Relaxed structures from a DFT study of Cu on Zn's site at the inversion domain boundary of the type IDB* on (10-10) in ZnO (P63mc)

They can include metastable forms and reference structures, such as a clean host or a free molecule. Learned potentials proposed many of the starting structures, and made any amorphous part.

A guest at one site (CuO144Zn143, charge -1), relaxed in r2SCAN:
288
Lattice="9.7068 0 0 0 10.4233 0 0 0 33.7427" pbc="T T T"
O 3.233 3.196 0.858
O 6.453 3.192 0.865
O 9.696 3.193 0.863
Zn 3.231 5.173 0.883
Zn 6.458 5.17 0.883
Zn 9.697 5.172 0.884
O 3.231 8.406 0.86
O 6.461 8.408 0.857
O 9.697 8.406 0.861
Zn 3.23 10.384 0.886
Zn 6.46 10.385 0.889
Zn 9.698 10.384 0.886
O 1.611 0.589 1.8
O 4.844 0.592 1.806
O 8.081 0.592 1.801
Zn 1.616 2.567 1.804
Zn 4.838 2.572 1.834
Zn 8.074 2.57 1.81
O 1.61 5.807 1.787
O 4.846 5.802 1.804
O 8.076 5.802 1.794
Zn 1.611 7.784 1.81
Zn 4.848 7.78 1.814
Zn 8.077 7.779 1.808
O 1.618 3.205 3.644
O 4.831 3.196 3.683
O 8.064 3.199 3.659
Zn 1.61 5.18 3.677
Zn 4.839 5.171 3.696
Zn 8.072 5.176 3.684
O 1.615 8.425 3.656
O 4.849 8.423 3.658
O 8.068 8.424 3.651
Zn 1.617 10.401 3.694
Zn 4.833 10.402 3.698
Zn 8.08 10.399 3.691
O 3.222 0.621 4.615
O 6.461 0.601 4.606
O 9.701 0.607 4.607
Zn 0.006 2.582 4.581
Zn 6.452 2.579 4.627
O 3.222 5.802 4.595
O 6.46 5.817 4.606
O 9.693 5.824 4.563
Zn 3.228 7.77 4.602
Zn 6.46 7.796 4.613
Zn 9.696 7.794 4.587
Zn 3.196 2.609 4.689
O 9.633 3.305 6.372
O 3.297 8.416 6.424
O 9.634 8.411 6.424
Zn 3.242 0 6.493
O 3.172 3.236 6.511
O 6.448 3.206 6.49
Zn 3.174 5.187 6.512
Zn 6.452 5.179 6.49
Zn 0.019 5.281 6.479
O 6.464 8.438 6.474
Zn 6.461 10.419 6.498
Zn 9.692 10.421 6.494
O 4.851 0.612 7.402
O 8.079 0.617 7.394
Zn 8.097 2.649 7.386
Zn 4.773 2.65 7.384
O 4.838 5.785 7.4
O 8.068 5.793 7.4
O 1.606 5.978 7.354
Zn 4.848 7.805 7.379
Zn 8.075 7.818 7.385
Zn 1.616 8.105 7.425
O 1.614 10.394 7.515
Cu 1.207 2.934 7.689
Zn 1.644 0.593 9.318
Zn 1.625 5.868 9.297
Zn 4.865 0.638 9.36
Zn 8.112 0.638 9.356
O 4.886 2.662 9.367
O 8.099 2.664 9.372
Zn 4.861 5.831 9.357
Zn 8.11 5.827 9.359
O 1.631 7.87 9.409
O 4.869 7.86 9.36
O 8.102 7.86 9.363
O 1.686 2.565 9.462
Zn 0.032 3.253 10.248
O 0.003 0.036 10.299
O 3.272 0.027 10.306
O 6.489 0.032 10.28
Zn 3.284 3.27 10.274
Zn 6.49 3.268 10.268
O 0.029 5.236 10.273
O 3.23 5.246 10.27
O 6.483 5.249 10.288
Zn 0.008 8.486 10.267
Zn 3.256 8.479 10.267
Zn 6.484 8.476 10.252
Zn 0.016 0.681 12.14
Zn 3.251 0.681 12.143
Zn 6.486 0.673 12.136
Zn 0.019 5.884 12.125
Zn 3.243 5.885 12.126
Zn 6.484 5.894 12.141
O 6.487 2.649 12.161
O 0.013 2.656 12.157
O 3.26 2.655 12.173
O 0.009 7.857 12.161
O 3.253 7.857 12.164
O 6.484 7.868 12.152
O 1.632 0.048 13.087
O 4.872 0.049 13.09
O 8.102 0.05 13.088
Zn 1.633 3.28 13.066
Zn 4.876 3.283 13.079
Zn 8.105 3.283 13.068
O 1.631 5.259 13.082
O 4.864 5.262 13.079
O 8.105 5.262 13.078
Zn 1.631 8.492 13.062
Zn 4.868 8.495 13.069
Zn 8.102 8.495 13.068
Zn 1.63 0.679 14.939
Zn 4.867 0.681 14.942
Zn 8.1 0.681 14.94
Zn 1.629 5.893 14.934
Zn 4.864 5.893 14.934
Zn 8.102 5.892 14.933
O 1.63 2.657 14.954
O 4.868 2.658 14.962
O 8.101 2.66 14.954
O 1.629 7.87 14.951
O 4.866 7.87 14.955
O 8.099 7.87 14.953
O 0.012 0.054 15.886
O 3.248 0.053 15.886
O 6.485 0.054 15.889
Zn 0.013 3.287 15.871
Zn 3.246 3.287 15.871
Zn 6.486 3.289 15.875
O 0.012 5.266 15.883
O 3.247 5.266 15.883
O 6.483 5.267 15.881
Zn 0.012 8.499 15.869
Zn 3.247 8.499 15.869
Zn 6.483 8.499 15.872
Zn 0.009 0.681 17.743
Zn 3.245 0.681 17.743
Zn 6.481 0.682 17.745
Zn 0.009 5.893 17.74
Zn 3.245 5.893 17.74
Zn 6.481 5.893 17.74
O 0.009 7.871 17.749
O 3.244 7.871 17.749
O 0.009 2.66 17.751
O 3.245 2.66 17.751
O 6.481 2.66 17.754
O 6.48 7.871 17.752
O 1.627 0.053 18.685
O 4.863 0.053 18.686
O 8.099 0.053 18.687
Zn 1.627 3.287 18.673
Zn 4.862 3.287 18.673
Zn 8.1 3.288 18.674
O 1.627 5.265 18.683
O 4.863 5.265 18.683
O 8.098 5.266 18.683
Zn 1.627 8.499 18.672
Zn 4.862 8.499 18.672
Zn 8.099 8.499 18.673
Zn 1.624 0.676 20.549
Zn 4.86 0.676 20.55
O 1.624 2.655 20.548
O 4.86 2.655 20.548
O 8.096 2.655 20.548
Zn 1.624 5.888 20.548
Zn 4.86 5.888 20.548
Zn 8.096 5.888 20.548
O 1.624 7.867 20.547
O 4.859 7.866 20.547
O 8.095 7.867 20.547
Zn 8.096 0.676 20.55
O 0.007 0.047 21.484
O 3.242 0.047 21.484
O 6.478 0.047 21.484
Zn 0.007 3.284 21.47
Zn 3.242 3.284 21.47
Zn 6.478 3.284 21.469
O 0.007 5.259 21.483
O 3.242 5.259 21.483
O 6.478 5.259 21.483
Zn 0.007 8.496 21.469
Zn 3.242 8.496 21.469
Zn 6.477 8.496 21.469
O 0.004 2.639 23.34
O 3.239 2.639 23.34
O 6.475 2.639 23.34
O 0.004 7.85 23.34
O 3.239 7.85 23.34
O 6.475 7.85 23.34
Zn 0.004 0.658 23.363
Zn 3.239 0.658 23.362
Zn 6.475 0.658 23.363
Zn 0.004 5.869 23.361
Zn 3.239 5.869 23.361
Zn 6.475 5.869 23.361
O 1.622 0.052 24.273
O 4.857 0.052 24.273
O 8.093 0.052 24.273
Zn 1.621 3.234 24.253
Zn 4.857 3.234 24.253
Zn 8.093 3.234 24.253
O 1.622 5.263 24.272
O 4.857 5.263 24.272
O 8.093 5.263 24.272
Zn 1.621 8.446 24.253
Zn 4.857 8.445 24.252
Zn 8.093 8.445 24.252
O 1.617 3.18 26.219
O 4.853 3.18 26.218
O 8.089 3.18 26.218
Zn 1.617 5.209 26.243
Zn 4.853 5.209 26.242
Zn 8.089 5.209 26.242
O 1.617 8.391 26.218
O 4.853 8.391 26.218
O 8.089 8.391 26.218
Zn 1.617 10.42 26.244
Zn 4.853 10.42 26.243
Zn 8.089 10.42 26.243
Zn -0.001 2.575 27.135
Zn 3.235 2.575 27.134
Zn 6.471 2.575 27.133
O 6.471 5.806 27.15
Zn -0.001 7.787 27.134
Zn 3.235 7.787 27.134
Zn 6.471 7.787 27.133
O 0 0.594 27.152
O 3.235 0.594 27.151
O 6.471 0.594 27.151
O 0 5.806 27.151
O 3.235 5.806 27.15
O 3.232 3.189 29.006
O 6.469 3.189 29.006
O 9.703 3.189 29.008
Zn 3.232 5.164 29.026
Zn 6.469 5.164 29.026
Zn 9.704 5.164 29.027
O 3.232 8.401 29.006
O 6.468 8.401 29.006
O 9.704 8.401 29.007
Zn 3.232 10.376 29.028
Zn 6.469 10.376 29.027
Zn 9.704 10.376 29.028
O 1.615 0.584 29.945
O 4.851 0.583 29.944
O 8.086 0.583 29.945
Zn 1.614 2.562 29.948
Zn 4.85 2.562 29.945
Zn 8.085 2.562 29.948
O 1.615 5.795 29.944
O 4.85 5.795 29.941
O 8.086 5.795 29.944
Zn 1.615 7.774 29.947
Zn 4.85 7.774 29.945
Zn 8.086 7.774 29.946
O 1.612 3.189 31.806
O 4.848 3.189 31.802
O 8.081 3.188 31.807
Zn 1.612 5.167 31.825
Zn 4.848 5.166 31.821
Zn 8.082 5.166 31.824
O 1.612 8.401 31.806
O 4.847 8.401 31.803
O 8.083 8.401 31.805
Zn 1.612 10.379 31.826
Zn 4.848 10.379 31.825
Zn 8.082 10.379 31.826
O 3.23 0.584 32.743
O 6.465 0.584 32.745
O 9.701 0.585 32.743
O 3.231 5.797 32.74
O 6.464 5.796 32.741
O 9.7 5.796 32.74
Zn 6.464 7.774 32.75
Zn 3.232 2.563 32.751
Zn 6.462 2.563 32.756
Zn 9.7 2.563 32.753
Zn 3.231 7.775 32.751
Zn 9.701 7.774 32.752

A guest at one site (CuO144Zn143, charge -1), relaxed in r2SCAN:
288
Lattice="9.7068 0 0 0 10.4233 0 0 0 33.7427" pbc="T T T"
O 0 3.206 0.875
O 3.234 3.205 0.873
O 6.473 3.205 0.873
Zn 0 5.184 0.883
Zn 3.234 5.182 0.881
Zn 6.473 5.182 0.881
O 0 8.419 0.871
O 3.237 8.415 0.87
O 6.47 8.415 0.87
Zn 0 10.399 0.886
Zn 3.234 10.394 0.877
Zn 6.473 10.394 0.877
O 1.623 0.599 1.802
O 4.853 0.6 1.798
O 8.084 0.599 1.802
Zn 1.617 2.575 1.819
Zn 4.853 2.578 1.81
Zn 8.09 2.575 1.819
O 1.619 5.816 1.805
O 4.853 5.81 1.806
O 8.088 5.816 1.805
Zn 1.616 7.794 1.813
Zn 4.853 7.788 1.81
Zn 8.09 7.794 1.813
O 1.623 3.22 3.674
O 4.853 3.207 3.672
O 8.084 3.22 3.674
Zn 1.616 5.195 3.684
Zn 4.853 5.185 3.683
Zn 8.091 5.195 3.684
O 1.619 8.423 3.672
O 4.853 8.417 3.671
O 8.088 8.423 3.672
Zn 1.608 10.404 3.694
Zn 4.853 10.396 3.673
Zn 8.099 10.404 3.694
O 0 0.64 4.563
O 3.241 0.602 4.598
O 6.465 0.602 4.598
Zn 0 2.59 4.616
Zn 3.234 2.576 4.605
Zn 6.473 2.576 4.605
O 0 5.822 4.602
O 3.238 5.816 4.608
O 6.469 5.816 4.608
Zn 0 7.812 4.627
Zn 3.233 7.791 4.605
Zn 6.474 7.791 4.605
Cu 0 0.05 6.485
O 0 3.248 6.475
O 3.237 3.217 6.469
O 6.47 3.217 6.469
Zn 0 5.229 6.493
Zn 3.233 5.194 6.49
Zn 6.473 5.194 6.49
O 0 8.374 6.484
O 3.243 8.417 6.472
O 6.464 8.417 6.472
Zn 3.237 10.398 6.478
Zn 6.47 10.398 6.478
O 1.676 0.596 7.413
O 4.853 0.582 7.395
O 8.031 0.596 7.413
Zn 1.609 2.595 7.37
Zn 4.853 2.604 7.376
Zn 8.098 2.595 7.37
O 1.628 5.801 7.407
O 4.853 5.793 7.403
O 8.079 5.801 7.407
Zn 1.611 7.848 7.387
Zn 4.853 7.821 7.388
Zn 8.096 7.848 7.386
Zn 1.621 0.621 9.355
Zn 4.853 0.622 9.355
Zn 8.086 0.622 9.355
O 1.614 2.661 9.355
O 4.853 2.655 9.352
O 8.093 2.661 9.355
Zn 1.619 5.839 9.364
Zn 4.853 5.833 9.366
Zn 8.088 5.839 9.364
O 1.622 7.868 9.364
O 4.854 7.863 9.36
O 8.085 7.868 9.364
O 0 0.034 10.283
O 3.24 0.03 10.29
O 6.467 0.03 10.29
Zn 0 3.263 10.256
Zn 3.233 3.256 10.253
Zn 6.474 3.256 10.253
O 0 5.246 10.285
O 3.236 5.239 10.286
O 6.471 5.239 10.286
Zn 0 8.477 10.255
Zn 3.238 8.475 10.264
Zn 6.469 8.476 10.264
Zn 0 0.674 12.143
Zn 3.237 0.673 12.148
Zn 6.47 0.673 12.148
O 0 2.648 12.146
O 3.236 2.648 12.145
O 6.471 2.648 12.145
Zn 0 5.886 12.146
Zn 3.236 5.882 12.147
Zn 6.471 5.882 12.147
O 0 7.861 12.145
O 3.237 7.857 12.15
O 6.47 7.857 12.15
O 1.617 0.043 13.08
O 4.853 0.042 13.085
O 8.09 0.043 13.08
Zn 1.618 3.275 13.068
Zn 4.853 3.274 13.069
Zn 8.089 3.275 13.068
O 1.617 5.254 13.081
O 4.853 5.253 13.082
O 8.09 5.254 13.081
Zn 1.617 8.487 13.069
Zn 4.853 8.487 13.073
Zn 8.09 8.487 13.069
Zn 1.618 0.672 14.943
Zn 4.853 0.673 14.946
Zn 8.089 0.672 14.943
O 1.618 2.65 14.945
O 4.853 2.651 14.946
O 8.089 2.65 14.945
Zn 1.618 5.884 14.943
Zn 4.853 5.883 14.944
Zn 8.089 5.884 14.943
O 1.618 7.862 14.946
O 4.853 7.861 14.948
O 8.089 7.862 14.946
O 0 0.045 15.881
O 3.235 0.044 15.882
O 6.472 0.044 15.882
Zn 0 3.277 15.873
Zn 3.235 3.278 15.874
Zn 6.472 3.278 15.874
O 0 5.256 15.881
O 3.235 5.256 15.881
O 6.472 5.256 15.881
Zn 0 8.489 15.874
Zn 3.235 8.489 15.875
Zn 6.472 8.489 15.875
Zn 0 0.671 17.746
Zn 3.235 0.671 17.747
Zn 6.472 0.671 17.747
O 0 2.65 17.745
O 3.236 2.65 17.746
O 6.471 2.65 17.746
Zn 0 5.883 17.746
Zn 3.236 5.883 17.746
Zn 6.471 5.883 17.746
O 0 7.861 17.746
O 3.235 7.861 17.747
O 6.472 7.861 17.747
O 1.618 0.043 18.682
O 4.853 0.043 18.682
O 8.089 0.043 18.682
Zn 1.618 3.277 18.676
Zn 4.853 3.277 18.676
Zn 8.089 3.277 18.676
O 1.618 5.255 18.682
O 4.853 5.255 18.681
O 8.089 5.255 18.682
Zn 1.618 8.489 18.677
Zn 4.853 8.489 18.676
Zn 8.089 8.489 18.677
O 1.618 2.647 20.546
O 4.853 2.647 20.546
O 8.089 2.647 20.546
O 1.618 7.858 20.547
O 4.853 7.858 20.546
O 8.089 7.858 20.547
Zn 1.618 0.668 20.551
Zn 4.853 0.668 20.55
Zn 8.089 0.668 20.551
Zn 1.618 5.879 20.551
Zn 4.853 5.879 20.55
Zn 8.089 5.879 20.551
O 0 0.04 21.482
O 3.236 0.04 21.482
O 6.471 0.04 21.482
Zn 0 3.277 21.473
Zn 3.236 3.277 21.473
Zn 6.471 3.277 21.473
O 0 5.252 21.482
O 3.236 5.252 21.482
O 6.471 5.252 21.482
Zn 0 8.489 21.473
Zn 3.236 8.489 21.473
Zn 6.471 8.489 21.473
O 0 2.636 23.343
O 3.236 2.636 23.343
O 6.471 2.636 23.343
O 0 7.848 23.343
O 3.236 7.848 23.343
O 6.471 7.848 23.343
Zn 0 0.655 23.361
Zn 3.236 0.655 23.361
Zn 6.471 0.655 23.361
Zn 0 5.867 23.362
Zn 3.236 5.867 23.361
Zn 6.471 5.867 23.361
O 1.618 0.051 24.272
O 4.853 0.051 24.272
O 8.089 0.051 24.272
Zn 1.618 3.233 24.257
Zn 4.853 3.233 24.257
Zn 8.089 3.233 24.257
O 1.618 5.263 24.273
O 4.853 5.263 24.273
O 8.089 5.263 24.273
Zn 1.618 8.445 24.256
Zn 4.853 8.445 24.256
Zn 8.089 8.445 24.256
Zn 1.618 0.006 26.242
Zn 4.853 0.006 26.242
Zn 8.089 0.006 26.242
O 1.618 3.188 26.224
O 4.853 3.188 26.224
O 8.089 3.188 26.224
Zn 1.618 5.217 26.242
Zn 4.853 5.217 26.242
Zn 8.089 5.217 26.242
O 1.618 8.4 26.224
O 4.853 8.4 26.224
O 8.089 8.4 26.224
Zn 0 2.585 27.138
Zn 3.236 2.584 27.138
Zn 6.471 2.585 27.138
Zn 0 7.796 27.137
Zn 3.236 7.796 27.137
Zn 6.471 7.796 27.137
O 0 0.604 27.153
O 3.235 0.604 27.153
O 6.471 0.604 27.153
O 0 5.815 27.153
O 3.236 5.815 27.153
O 6.471 5.815 27.153
O 0 3.201 29.014
O 3.235 3.201 29.014
O 6.471 3.201 29.014
Zn 0 5.176 29.026
Zn 3.235 5.176 29.026
Zn 6.472 5.176 29.026
O 0 8.413 29.013
O 3.235 8.413 29.013
O 6.471 8.413 29.013
Zn 0 10.388 29.025
Zn 3.235 10.388 29.025
Zn 6.472 10.388 29.025
O 1.618 0.596 29.948
O 4.853 0.596 29.947
O 8.089 0.596 29.948
Zn 1.618 2.575 29.95
Zn 4.853 2.575 29.949
Zn 8.089 2.575 29.95
O 1.618 5.808 29.95
O 4.853 5.807 29.949
O 8.089 5.808 29.95
Zn 1.618 7.787 29.948
Zn 4.853 7.786 29.947
Zn 8.089 7.787 29.948
O 1.617 3.202 31.815
O 4.853 3.201 31.815
O 8.09 3.202 31.815
Zn 1.617 5.18 31.823
Zn 4.853 5.179 31.822
Zn 8.09 5.18 31.823
O 1.618 8.413 31.813
O 4.853 8.413 31.813
O 8.089 8.413 31.813
Zn 1.617 10.392 31.822
Zn 4.853 10.391 31.82
Zn 8.09 10.392 31.822
O 0 0.597 32.749
O 3.236 0.597 32.745
O 6.471 0.597 32.745
O 3.236 5.808 32.749
O 6.471 5.808 32.749
Zn 0 2.575 32.757
Zn 3.235 2.575 32.754
Zn 6.472 2.575 32.754
O 0 5.809 32.75
Zn 0 7.788 32.754
Zn 3.235 7.786 32.752
Zn 6.471 7.786 32.752

A guest at one site (CuO144Zn143, charge -1, net moment 0.1 μB), relaxed in r2SCAN:
288
Lattice="9.7068 0 0 0 10.4233 0 0 0 33.7427" pbc="T T T"
O 0 3.211 0.869
O 3.238 3.207 0.864
O 6.468 3.207 0.864
Zn 0 5.188 0.888
Zn 3.232 5.182 0.889
Zn 6.474 5.182 0.889
O 0 8.427 0.871
O 3.238 8.425 0.87
O 6.468 8.425 0.87
Zn 0 10.407 0.884
Zn 3.238 10.404 0.877
Zn 6.468 10.404 0.877
O 1.622 0.608 1.798
O 4.853 0.61 1.805
O 8.083 0.608 1.797
Zn 1.614 2.59 1.829
Zn 4.853 2.593 1.821
Zn 8.092 2.59 1.829
O 1.617 5.824 1.807
O 4.853 5.817 1.81
O 8.089 5.824 1.807
Zn 1.618 7.798 1.811
Zn 4.853 7.793 1.813
Zn 8.088 7.798 1.811
O 1.681 3.24 3.655
O 4.853 3.212 3.684
O 8.026 3.24 3.655
Zn 1.61 5.189 3.692
Zn 4.853 5.185 3.687
Zn 8.096 5.189 3.692
O 1.628 8.43 3.669
O 4.853 8.432 3.673
O 8.078 8.43 3.669
Zn 1.619 10.418 3.677
Zn 4.853 10.411 3.678
Zn 8.086 10.418 3.677
Cu 0 2.549 4.541
O 0 0.544 4.596
O 3.24 0.607 4.613
O 6.465 0.607 4.613
Zn 3.229 2.585 4.615
Zn 6.477 2.585 4.615
O 3.239 5.829 4.615
O 6.467 5.829 4.615
O 0 5.854 4.606
Zn 0 7.827 4.6
Zn 3.236 7.799 4.603
Zn 6.47 7.799 4.603
Zn 0 0.013 6.471
O 3.241 3.22 6.491
O 6.465 3.22 6.491
O 0 3.254 6.524
Zn 0 5.197 6.472
Zn 3.232 5.198 6.485
Zn 6.474 5.198 6.485
O 0 8.444 6.48
O 3.239 8.437 6.477
O 6.467 8.437 6.477
Zn 3.234 10.417 6.487
Zn 6.472 10.417 6.487
O 1.619 0.589 7.405
O 4.853 0.588 7.408
O 8.087 0.589 7.405
Zn 1.6 2.623 7.369
Zn 4.853 2.618 7.394
Zn 8.106 2.623 7.369
O 1.621 5.82 7.395
O 4.853 5.802 7.403
O 8.085 5.82 7.395
Zn 1.615 7.84 7.379
Zn 4.853 7.828 7.382
Zn 8.091 7.84 7.379
Zn 1.618 0.631 9.363
Zn 4.853 0.626 9.369
Zn 8.088 0.631 9.363
O 1.623 2.653 9.362
O 4.853 2.654 9.369
O 8.083 2.653 9.362
Zn 1.616 5.838 9.353
Zn 4.853 5.838 9.363
Zn 8.09 5.838 9.353
O 1.618 7.871 9.358
O 4.853 7.868 9.358
O 8.088 7.871 9.358
Zn 0 3.26 10.249
O 0 0.03 10.284
O 3.235 0.028 10.287
O 6.471 0.028 10.287
Zn 3.233 3.262 10.263
Zn 6.473 3.262 10.263
O 0 5.243 10.279
O 3.233 5.244 10.282
O 6.473 5.244 10.282
Zn 0 8.474 10.259
Zn 3.234 8.472 10.26
Zn 6.472 8.472 10.26
Zn 0 0.674 12.144
Zn 3.235 0.672 12.148
Zn 6.471 0.672 12.148
O 0 2.648 12.143
Zn 0 5.881 12.141
Zn 3.234 5.882 12.145
Zn 6.472 5.882 12.145
O 0 7.857 12.146
O 3.235 7.857 12.147
O 6.471 7.857 12.147
O 3.236 2.646 12.151
O 6.47 2.646 12.151
O 1.616 0.041 13.08
O 4.853 0.041 13.081
O 8.09 0.041 13.08
Zn 1.615 3.274 13.069
Zn 4.853 3.274 13.072
Zn 8.09 3.274 13.069
O 1.616 5.253 13.079
O 4.853 5.253 13.079
O 8.089 5.253 13.079
Zn 1.616 8.485 13.069
Zn 4.853 8.485 13.07
Zn 8.089 8.485 13.069
Zn 1.617 0.67 14.943
Zn 4.853 0.67 14.944
Zn 8.089 0.67 14.943
O 1.617 2.648 14.945
O 4.853 2.648 14.948
O 8.089 2.648 14.945
Zn 1.617 5.882 14.942
Zn 4.853 5.882 14.943
Zn 8.089 5.882 14.942
O 1.617 7.86 14.945
O 4.853 7.86 14.946
O 8.089 7.86 14.945
O -0.001 0.042 15.88
O 3.235 0.042 15.88
O 6.471 0.042 15.88
Zn 0 3.276 15.874
Zn 3.234 3.276 15.874
Zn 6.472 3.276 15.874
O 0 5.254 15.88
O 3.235 5.254 15.879
O 6.471 5.254 15.879
Zn 0 8.487 15.874
Zn 3.235 8.487 15.874
Zn 6.471 8.487 15.874
Zn -0.001 0.669 17.746
Zn 3.235 0.669 17.746
Zn 6.471 0.669 17.746
O -0.001 2.647 17.746
O 3.235 2.647 17.746
O 6.471 2.647 17.746
Zn -0.001 5.88 17.746
Zn 3.235 5.88 17.745
Zn 6.471 5.88 17.745
O -0.001 7.859 17.745
O 3.235 7.859 17.745
O 6.471 7.859 17.745
O 1.617 0.041 18.681
O 4.853 0.041 18.681
O 8.088 0.041 18.681
Zn 1.617 3.274 18.677
Zn 4.853 3.274 18.676
Zn 8.089 3.274 18.677
O 1.617 5.252 18.681
O 4.853 5.252 18.681
O 8.088 5.252 18.681
Zn 1.617 8.486 18.676
Zn 4.853 8.486 18.676
Zn 8.088 8.486 18.676
O 1.617 2.643 20.546
O 4.853 2.643 20.546
O 8.088 2.643 20.546
O 1.617 7.855 20.546
O 4.853 7.855 20.546
O 8.088 7.855 20.546
Zn 1.617 0.664 20.551
Zn 4.853 0.664 20.55
Zn 8.088 0.664 20.551
Zn 1.617 5.876 20.551
Zn 4.853 5.876 20.55
Zn 8.088 5.876 20.551
O -0.001 0.037 21.481
O 3.235 0.037 21.481
O 6.471 0.037 21.481
Zn -0.001 3.273 21.473
Zn 3.235 3.273 21.473
Zn 6.471 3.273 21.473
O -0.001 5.249 21.482
O 3.235 5.248 21.482
O 6.471 5.248 21.482
Zn -0.001 8.485 21.473
Zn 3.235 8.485 21.473
Zn 6.471 8.485 21.473
O -0.001 2.632 23.342
O 3.235 2.632 23.342
O 6.471 2.632 23.342
O -0.001 7.844 23.342
O 3.235 7.844 23.342
O 6.471 7.844 23.342
Zn -0.001 0.651 23.362
Zn 3.235 0.651 23.362
Zn 6.471 0.651 23.362
Zn -0.001 5.863 23.362
Zn 3.235 5.863 23.362
Zn 6.471 5.863 23.362
O 1.617 0.046 24.271
O 4.853 0.046 24.271
O 8.089 0.046 24.271
Zn 1.617 3.229 24.256
Zn 4.853 3.229 24.256
Zn 8.089 3.229 24.256
O 1.617 5.259 24.272
O 4.853 5.259 24.272
O 8.088 5.259 24.272
Zn 1.617 8.44 24.257
Zn 4.853 8.44 24.257
Zn 8.088 8.44 24.257
Zn 1.617 0 26.242
Zn 4.853 0 26.242
Zn 8.089 0 26.242
O 1.617 3.183 26.222
O 4.853 3.183 26.222
O 8.089 3.183 26.222
Zn 1.617 5.212 26.244
Zn 4.853 5.212 26.244
Zn 8.089 5.212 26.244
O 1.617 8.394 26.223
O 4.853 8.394 26.223
O 8.089 8.394 26.223
Zn -0.001 2.58 27.138
Zn 3.235 2.58 27.137
Zn 6.471 2.58 27.137
Zn -0.001 7.792 27.139
Zn 3.235 7.791 27.138
Zn 6.471 7.791 27.138
O -0.001 0.599 27.151
O 3.235 0.599 27.151
O 6.471 0.599 27.151
O -0.001 5.811 27.153
O 3.235 5.811 27.153
O 6.471 5.811 27.153
O -0.001 3.199 29.011
O 3.234 3.199 29.01
O 6.472 3.199 29.01
Zn -0.001 5.174 29.029
Zn 3.235 5.174 29.029
Zn 6.471 5.174 29.029
O -0.001 8.41 29.013
O 3.235 8.41 29.012
O 6.471 8.41 29.012
Zn -0.001 10.385 29.027
Zn 3.234 10.385 29.026
Zn 6.472 10.385 29.026
O 1.617 0.595 29.946
O 4.853 0.595 29.943
O 8.089 0.595 29.946
Zn 1.617 2.574 29.95
Zn 4.853 2.574 29.947
Zn 8.089 2.574 29.95
O 1.617 5.806 29.95
O 4.853 5.806 29.949
O 8.088 5.806 29.95
Zn 4.853 7.784 29.949
Zn 1.617 7.785 29.951
Zn 8.089 7.785 29.951
O 1.617 3.203 31.811
O 4.853 3.203 31.806
O 8.089 3.203 31.811
Zn 1.618 5.181 31.828
Zn 4.853 5.18 31.828
Zn 8.088 5.181 31.828
O 1.617 8.415 31.813
O 4.853 8.414 31.811
O 8.089 8.415 31.813
Zn 1.617 10.393 31.823
Zn 4.853 10.392 31.819
Zn 8.089 10.393 31.823
O 0 0.601 32.745
O 3.236 0.599 32.741
O 6.469 0.599 32.741
O 0 5.812 32.75
Zn -0.001 2.58 32.757
Zn 3.236 2.579 32.753
Zn 6.47 2.579 32.753
O 3.235 5.811 32.751
O 6.47 5.811 32.751
Zn -0.001 7.79 32.757
Zn 3.235 7.789 32.755
Zn 6.47 7.789 32.755
